Relaxed surfaces of B (Pnnm)

Miller indices refer to the conventional cell with roughly a = 5.0 Å, b = 5.6 Å, c = 6.9 Å. A slab's termination, or an adsorbate's site, needn't be the most stable one. Unless it was free, the lattice is the bulk crystal's, which may come from another functional.

A (011) slab with O added as an adsorbate (B56O), relaxed in r2SCAN with the first 36 atoms held:
57
Lattice="5.0315 0 0 0 8.9138 0 0 0 22.062" pbc="T T F"
B 1.254 3.063 5.806
B 1.261 7.52 5.806
B 3.328 0.847 6.185
B 4.219 5.304 6.185
B 1.856 1.691 6.295
B 0.621 4.428 6.314
B 0.66 6.148 6.295
B 1.894 8.885 6.314
B 3.345 2.336 7.108
B 4.202 6.793 7.108
B 4.185 3.843 7.174
B 3.362 8.3 7.174
B 0.86 0.818 7.529
B 1.656 5.275 7.529
B 4.242 0.849 7.6
B 3.305 5.306 7.6
B 1.721 2.311 8.037
B 0.795 6.768 8.037
B 0.755 3.856 8.078
B 1.761 8.313 8.078
B 3.281 1.782 8.783
B 4.266 6.239 8.783
B 3.277 0.026 8.91
B 4.27 4.483 8.91
B 1.716 0.927 9.084
B 0.8 5.384 9.084
B 0.849 2.476 9.714
B 1.667 6.933 9.714
B 4.183 2.68 9.848
B 3.365 7.137 9.848
B 3.316 4.23 10.478
B 4.232 8.687 10.478
B 0.761 0.674 10.652
B 1.755 5.131 10.652
B 1.751 3.375 10.779
B 0.765 7.831 10.779
B 4.313 1.287 11.539
B 3.253 5.776 11.491
B 4.228 7.312 11.507
B 3.331 2.869 11.56
B 0.771 4.293 11.933
B 1.716 8.73 11.945
B 4.164 4.41 12.075
B 3.387 8.786 12.052
B 1.633 5.772 12.325
B 0.889 1.276 12.442
B 1.701 2.797 12.443
B 0.735 7.2 12.352
B 1.785 4.324 13.237
B 4.473 0.668 13.296
B 3.253 3.518 13.296
B 3.061 5.381 13.309
B 4.331 7.845 13.258
B 0.981 8.438 13.522
B 3.84 2.072 13.718
B 3.031 7.092 14.01
O 1.945 7.862 14.445

A (011) slab with S added as an adsorbate (B56S), relaxed in r2SCAN with the first 36 atoms held:
57
Lattice="5.0315 0 0 0 8.9138 0 0 0 22.062" pbc="T T F"
B 1.254 3.063 5.806
B 1.261 7.52 5.806
B 3.328 0.847 6.185
B 4.219 5.304 6.185
B 1.856 1.691 6.295
B 0.621 4.428 6.314
B 0.66 6.148 6.295
B 1.894 8.885 6.314
B 3.345 2.336 7.108
B 4.202 6.793 7.108
B 4.185 3.843 7.174
B 3.362 8.3 7.174
B 0.86 0.818 7.529
B 1.656 5.275 7.529
B 4.242 0.849 7.6
B 3.305 5.306 7.6
B 1.721 2.311 8.037
B 0.795 6.768 8.037
B 0.755 3.856 8.078
B 1.761 8.313 8.078
B 3.281 1.782 8.783
B 4.266 6.239 8.783
B 3.277 0.026 8.91
B 4.27 4.483 8.91
B 1.716 0.927 9.084
B 0.8 5.384 9.084
B 0.849 2.476 9.714
B 1.667 6.933 9.714
B 4.183 2.68 9.848
B 3.365 7.137 9.848
B 3.316 4.23 10.478
B 4.232 8.687 10.478
B 0.761 0.674 10.652
B 1.755 5.131 10.652
B 1.751 3.375 10.779
B 0.765 7.831 10.779
B 3.271 5.757 11.447
B 4.249 1.272 11.525
B 4.243 7.301 11.524
B 3.286 2.849 11.558
B 1.736 8.771 11.936
B 0.807 4.343 11.958
B 4.178 4.362 12.025
B 3.379 8.729 12.08
B 1.729 5.811 12.332
B 0.834 1.341 12.394
B 0.839 7.259 12.403
B 1.668 2.858 12.46
B 3.205 5.276 13.191
B 0.72 8.746 13.227
B 4.341 0.697 13.29
B 3.151 3.525 13.278
B 4.384 7.749 13.335
B 1.633 4.503 13.502
B 3.802 2.156 13.738
B 4.313 6.167 14.057
S 0.615 5.181 14.994

A (011) slab (B56), relaxed in r2SCAN with the first 36 atoms held:
56
Lattice="5.0315 0 0 0 8.9138 0 0 0 22.062" pbc="T T F"
B 1.254 3.063 5.806
B 1.261 7.52 5.806
B 3.328 0.847 6.185
B 4.219 5.304 6.185
B 1.856 1.691 6.295
B 0.621 4.428 6.314
B 0.66 6.148 6.295
B 1.894 8.885 6.314
B 3.345 2.336 7.108
B 4.202 6.793 7.108
B 4.185 3.843 7.174
B 3.362 8.3 7.174
B 0.86 0.818 7.529
B 1.656 5.275 7.529
B 4.242 0.849 7.6
B 3.305 5.306 7.6
B 1.721 2.311 8.037
B 0.795 6.768 8.037
B 0.755 3.856 8.078
B 1.761 8.313 8.078
B 3.281 1.782 8.783
B 4.266 6.239 8.783
B 3.277 0.026 8.91
B 4.27 4.483 8.91
B 1.716 0.927 9.084
B 0.8 5.384 9.084
B 0.849 2.476 9.714
B 1.667 6.933 9.714
B 4.183 2.68 9.848
B 3.365 7.137 9.848
B 3.316 4.23 10.478
B 4.232 8.687 10.478
B 0.761 0.674 10.652
B 1.755 5.131 10.652
B 1.751 3.375 10.779
B 0.765 7.831 10.779
B 4.277 1.301 11.483
B 3.311 2.846 11.524
B 3.27 5.757 11.482
B 4.237 7.302 11.522
B 0.789 4.306 11.962
B 4.172 4.337 12.032
B 1.727 8.764 11.963
B 3.376 8.794 12.033
B 0.846 1.313 12.388
B 1.669 5.768 12.388
B 1.686 2.82 12.454
B 0.83 7.275 12.453
B 3.138 5.185 13.247
B 4.411 0.727 13.25
B 3.178 3.464 13.266
B 4.373 7.921 13.269
B 1.704 4.308 13.377
B 0.812 8.765 13.377
B 3.776 2.092 13.755
B 3.773 6.549 13.755

A (011) slab (B56), relaxed in HSE06+D4 with the first 36 atoms held:
56
Lattice="5.0315 0 0 0 8.9138 0 0 0 22.062" pbc="T T F"
B 1.254 3.063 5.806
B 1.261 7.52 5.806
B 3.328 0.847 6.185
B 4.219 5.304 6.185
B 1.856 1.691 6.295
B 0.621 4.428 6.314
B 0.66 6.148 6.295
B 1.894 8.885 6.314
B 3.345 2.336 7.108
B 4.202 6.793 7.108
B 4.185 3.843 7.174
B 3.362 8.3 7.174
B 0.86 0.818 7.529
B 1.656 5.275 7.529
B 4.242 0.849 7.6
B 3.305 5.306 7.6
B 1.721 2.311 8.037
B 0.795 6.768 8.037
B 0.755 3.856 8.078
B 1.761 8.313 8.078
B 3.281 1.782 8.783
B 4.266 6.239 8.783
B 3.277 0.026 8.91
B 4.27 4.483 8.91
B 1.716 0.927 9.084
B 0.8 5.384 9.084
B 0.849 2.476 9.714
B 1.667 6.933 9.714
B 4.183 2.68 9.848
B 3.365 7.137 9.848
B 3.316 4.23 10.478
B 4.232 8.687 10.478
B 0.761 0.674 10.652
B 1.755 5.131 10.652
B 1.751 3.375 10.779
B 0.765 7.831 10.779
B 4.278 1.303 11.463
B 3.307 2.848 11.516
B 3.27 5.76 11.463
B 4.24 7.305 11.516
B 0.787 4.309 11.946
B 1.728 8.766 11.946
B 4.169 4.338 12.018
B 3.378 8.795 12.018
B 0.847 1.314 12.362
B 1.686 2.823 12.439
B 1.669 5.771 12.362
B 0.83 7.28 12.439
B 4.413 0.733 13.218
B 3.173 3.473 13.245
B 3.135 5.19 13.218
B 4.374 7.93 13.245
B 1.707 4.318 13.352
B 0.809 8.775 13.352
B 3.767 2.096 13.716
B 3.78 6.553 13.716

A (011) slab with O added as an adsorbate (B56O), relaxed in HSE06+D4 with the first 36 atoms held:
57
Lattice="5.0315 0 0 0 8.9138 0 0 0 22.062" pbc="T T F"
B 1.254 3.063 5.806
B 1.261 7.52 5.806
B 3.328 0.847 6.185
B 4.219 5.304 6.185
B 1.856 1.691 6.295
B 0.621 4.428 6.314
B 0.66 6.148 6.295
B 1.894 8.885 6.314
B 3.345 2.336 7.108
B 4.202 6.793 7.108
B 4.185 3.843 7.174
B 3.362 8.3 7.174
B 0.86 0.818 7.529
B 1.656 5.275 7.529
B 4.242 0.849 7.6
B 3.305 5.306 7.6
B 1.721 2.311 8.037
B 0.795 6.768 8.037
B 0.755 3.856 8.078
B 1.761 8.313 8.078
B 3.281 1.782 8.783
B 4.266 6.239 8.783
B 3.277 0.026 8.91
B 4.27 4.483 8.91
B 1.716 0.927 9.084
B 0.8 5.384 9.084
B 0.849 2.476 9.714
B 1.667 6.933 9.714
B 4.183 2.68 9.848
B 3.365 7.137 9.848
B 3.316 4.23 10.478
B 4.232 8.687 10.478
B 0.761 0.674 10.652
B 1.755 5.131 10.652
B 1.751 3.375 10.779
B 0.765 7.831 10.779
B 4.314 1.283 11.52
B 3.328 2.87 11.549
B 3.253 5.777 11.474
B 4.231 7.313 11.497
B 0.768 4.293 11.914
B 1.716 8.727 11.931
B 3.388 8.784 12.036
B 4.162 4.41 12.06
B 1.632 5.775 12.306
B 0.735 7.202 12.34
B 0.888 1.271 12.425
B 1.701 2.793 12.425
B 1.795 4.326 13.202
B 4.332 7.843 13.236
B 4.473 0.664 13.269
B 3.257 3.516 13.274
B 3.069 5.384 13.278
B 0.984 8.439 13.503
B 3.832 2.063 13.69
B 3.03 7.093 13.978
O 1.947 7.863 14.42

A (011) slab with S added as an adsorbate (B56S), relaxed in HSE06+D4 with the first 36 atoms held:
57
Lattice="5.0315 0 0 0 8.9138 0 0 0 22.062" pbc="T T F"
B 1.254 3.063 5.806
B 1.261 7.52 5.806
B 3.328 0.847 6.185
B 4.219 5.304 6.185
B 1.856 1.691 6.295
B 0.621 4.428 6.314
B 0.66 6.148 6.295
B 1.894 8.885 6.314
B 3.345 2.336 7.108
B 4.202 6.793 7.108
B 4.185 3.843 7.174
B 3.362 8.3 7.174
B 0.86 0.818 7.529
B 1.656 5.275 7.529
B 4.242 0.849 7.6
B 3.305 5.306 7.6
B 1.721 2.311 8.037
B 0.795 6.768 8.037
B 0.755 3.856 8.078
B 1.761 8.313 8.078
B 3.281 1.782 8.783
B 4.266 6.239 8.783
B 3.277 0.026 8.91
B 4.27 4.483 8.91
B 1.716 0.927 9.084
B 0.8 5.384 9.084
B 0.849 2.476 9.714
B 1.667 6.933 9.714
B 4.183 2.68 9.848
B 3.365 7.137 9.848
B 3.316 4.23 10.478
B 4.232 8.687 10.478
B 0.761 0.674 10.652
B 1.755 5.131 10.652
B 1.751 3.375 10.779
B 0.765 7.831 10.779
B 3.274 5.756 11.43
B 4.251 1.271 11.505
B 4.249 7.302 11.517
B 3.284 2.851 11.55
B 0.809 4.344 11.941
B 1.739 8.771 11.918
B 4.178 4.362 12.008
B 3.381 8.73 12.062
B 1.729 5.811 12.312
B 0.836 1.343 12.372
B 1.668 2.862 12.447
B 0.841 7.258 12.389
B 3.203 5.282 13.163
B 0.714 8.747 13.198
B 4.34 0.702 13.257
B 3.152 3.536 13.254
B 4.378 7.753 13.308
B 1.633 4.505 13.479
B 3.804 2.164 13.701
B 4.314 6.172 14.019
S 0.616 5.186 14.952
